Relaxed surfaces of CaMgHf2N4 (P2/c)

Miller indices refer to the conventional cell with roughly a = 5.7 Å, b = 6.4 Å, c = 5.7 Å, beta = 111.8°. A slab's termination, or an adsorbate's site, needn't be the most stable one. Unless it was free, the lattice is the bulk crystal's, which may come from another functional.

A (121) slab (10 Ca, 20 Hf, 10 Mg and 40 N atoms), relaxed in r2SCAN:
80
Lattice="9.042 0 0 0.0092 9.408 0 0 0 24.2056" pbc="T T F"
Ca 2.217 5.868 7.283
Ca 4.576 8.208 7.294
N 2.324 3.369 7.515
N 0.013 1.334 7.556
N 4.556 1.309 7.596
N 6.787 3.398 7.648
N 4.629 5.668 7.648
N 2.199 8.449 7.638
Mg 9.035 8.435 7.65
Hf 2.284 1.205 7.716
Hf 8.95 3.496 7.74
N 8.956 5.627 7.665
Mg 6.808 5.707 7.678
N 6.881 8.49 7.675
Hf 6.733 1.187 7.764
Hf 4.559 3.527 7.751
N 2.346 1.063 9.81
N 6.69 1.074 9.841
N 8.961 3.632 9.831
N 4.593 3.657 9.83
Hf 4.523 5.93 9.781
Hf 9.046 5.927 9.753
N 2.273 6.049 9.821
N 6.784 6.046 9.79
N 0.011 8.068 9.785
N 4.529 8.087 9.824
Hf 2.308 8.191 9.761
Hf 6.753 8.19 9.77
Mg 4.515 1.097 9.858
Ca 9.041 1.14 9.89
Mg 6.772 3.535 9.894
Ca 2.26 3.59 9.857
N 4.516 1.32 12.029
N 6.768 3.386 12.026
Hf 2.294 1.142 12.127
Hf 6.737 1.155 12.076
Hf 0.052 3.547 12.129
Hf 4.494 3.559 12.079
N 0.104 5.687 12.11
N 4.434 5.708 12.095
Mg 2.279 5.913 12.109
Ca 6.779 5.898 12.097
Ca 0.018 8.212 12.108
Mg 4.518 8.197 12.097
N 2.364 8.402 12.111
N 6.693 8.423 12.096
N 0.02 1.315 12.179
N 2.273 3.382 12.177
Ca 4.529 1.112 14.349
Mg 0.017 1.167 14.311
Mg 2.273 3.604 14.347
Ca 6.79 3.561 14.315
N 2.196 1.045 14.376
N 6.869 1.07 14.374
N 0.098 3.627 14.365
N 4.443 3.639 14.396
Hf 0.044 5.92 14.436
Hf 4.49 5.918 14.444
N 2.269 6.023 14.381
N 6.786 6.041 14.421
N 0.014 8.063 14.416
N 4.525 8.061 14.385
Hf 2.275 8.18 14.424
Hf 6.793 8.183 14.453
Hf 0.056 3.515 16.441
Hf 2.229 1.175 16.454
Hf 6.88 1.206 16.466
Hf 4.505 3.497 16.49
N 8.959 5.62 16.53
Mg 9.032 8.403 16.527
N 6.884 8.483 16.54
N 0.001 1.303 16.557
N 2.232 3.393 16.61
N 6.775 3.368 16.65
N 4.599 5.661 16.568
Mg 6.805 5.674 16.556
N 2.169 8.442 16.558
N 4.464 1.332 16.691
Ca 2.222 5.902 16.912
Ca 4.581 8.242 16.922

A (10-1) slab (6 Ca, 12 Hf, 6 Mg and 24 N atoms), relaxed in r2SCAN:
48
Lattice="6.3903 0 0 0 6.397 0 0 0 27.0976" pbc="T T F"
Ca 3.968 0.781 7.306
N 2.391 5.469 7.549
N 5.669 2.415 7.566
Mg 0.802 3.997 7.75
Hf 0.736 0.864 7.792
Hf 3.983 4.001 7.759
N 2.367 2.393 7.859
N 5.622 5.554 7.851
N 0.73 0.85 9.838
N 4.027 3.948 9.81
Mg 5.58 2.404 9.936
Hf 2.443 2.396 10.007
Ca 2.389 5.594 10.01
Hf 5.554 5.587 10.013
N 4.033 0.859 10.198
N 0.732 3.946 10.178
N 2.443 2.446 12.218
N 5.531 5.539 12.21
Hf 0.763 3.969 12.338
Ca 0.786 0.806 12.374
Hf 3.99 0.857 12.383
Mg 3.978 3.997 12.438
N 5.53 2.452 12.537
N 2.427 5.54 12.525
N 3.937 0.857 14.573
N 0.834 3.945 14.56
Mg 2.386 2.4 14.659
Hf 2.374 5.54 14.715
Ca 5.578 5.591 14.723
Hf 5.601 2.428 14.76
N 0.834 0.858 14.887
N 3.921 3.952 14.88
N 5.632 2.451 16.92
N 2.331 5.538 16.9
Hf 0.81 0.81 17.085
Ca 3.975 0.803 17.087
Hf 3.921 4.001 17.091
Mg 0.784 3.993 17.161
N 2.337 2.449 17.288
N 5.634 5.547 17.26
N 0.742 0.843 19.247
N 3.997 4.004 19.238
Hf 2.381 2.396 19.339
Mg 5.563 2.4 19.348
Hf 5.629 5.533 19.305
N 3.973 0.928 19.549
N 0.696 3.982 19.532
Ca 2.397 5.616 19.792

A (011) slab (6 Ca, 12 Hf, 6 Mg and 24 N atoms), relaxed in r2SCAN:
48
Lattice="5.6828 0 0 -2.0973 8.3007 0 0 0 26.2366" pbc="T T F"
Ca -1.805 8.162 7.28
N 1.237 2.045 7.66
N 2.94 6.003 7.7
Mg 2.069 4.043 7.755
N 4.145 0.649 8.523
Hf -0.407 2.716 8.699
N 0.29 4.805 8.678
Hf 1.321 6.757 8.744
Hf 2.368 1.452 9.316
N 3.342 3.482 9.349
Hf 4.123 5.595 9.383
N -0.578 7.63 9.375
N 0.497 2.34 10.506
N 2.216 6.342 10.533
Ca 5.201 0.21 10.571
Mg 1.183 4.422 10.681
Ca 4.05 3.167 11.57
Mg 0.199 7.306 11.617
N 3.055 1.042 11.681
N -0.766 5.352 11.663
Hf 1.278 1.874 12.624
N 2.012 4.059 12.622
Hf 3.099 6.08 12.621
N -1.82 8.175 12.717
N 1.211 6.867 13.519
Hf 4.072 0.661 13.616
N -0.524 2.682 13.615
Hf 0.211 4.867 13.612
N 2.254 1.389 14.573
N 4.116 5.7 14.555
Mg -0.808 7.737 14.62
Ca 3.121 3.575 14.667
Mg 0.305 2.319 15.555
N 4.955 0.399 15.704
N 0.991 4.401 15.731
Ca 1.97 6.532 15.666
Hf 3.048 1.147 16.854
N 3.829 3.26 16.888
Hf -0.88 5.289 16.921
N -0.031 7.412 16.862
Hf 1.895 4.025 17.538
Hf -1.93 8.286 17.493
N 1.198 1.937 17.558
N 3.026 6.092 17.714
N 4.231 0.738 18.537
Mg -0.58 2.698 18.482
N 0.251 4.697 18.577
Ca 1.196 6.88 18.957

A (110) slab (6 Ca, 12 Hf, 6 Mg and 24 N atoms), relaxed in r2SCAN:
48
Lattice="5.6902 0 0 2.0946 8.2963 0 0 0 26.2244" pbc="T T F"
Ca 3.329 3.914 7.284
N 4.221 1.737 7.678
N 2.341 6.035 7.686
Mg 7.124 8.006 7.724
N 1.489 3.118 8.605
N 5.342 7.234 8.575
Hf 2.526 1.139 8.688
Hf 6.466 5.21 8.743
Hf 3.571 6.446 9.344
N 0.621 0.281 9.356
Hf 5.315 2.329 9.372
N 4.517 4.412 9.387
N 3.426 1.577 10.488
N 1.687 5.56 10.528
Mg 2.515 3.551 10.571
Ca 6.363 7.675 10.626
Ca 1.384 0.609 11.575
Mg 5.28 4.739 11.598
N 6.046 2.703 11.669
N 4.316 6.708 11.664
N 3.231 3.86 12.593
Hf 2.5 5.967 12.583
Hf 4.295 1.877 12.652
N 7.156 8.043 12.732
N 6.319 5.186 13.493
N 2.459 1.073 13.631
Hf 1.395 3.056 13.572
Hf 5.284 7.262 13.642
Mg 0.41 0.193 14.626
N 5.335 2.229 14.555
Ca 4.306 4.324 14.649
N 3.469 6.521 14.56
Ca 1.422 5.554 15.598
Mg 3.175 1.382 15.653
N 2.264 3.356 15.736
N 6.097 7.669 15.697
N 1.173 0.521 16.837
Hf 6.065 2.604 16.852
N 5.069 4.652 16.868
Hf 4.214 6.782 16.88
Hf 3.164 3.793 17.537
Hf 7.009 8.019 17.481
N 4.201 1.814 17.619
N 2.443 5.995 17.649
N 1.469 3.195 18.547
Mg 6.351 5.223 18.5
N 5.443 7.194 18.538
Ca 2.361 1.018 18.94
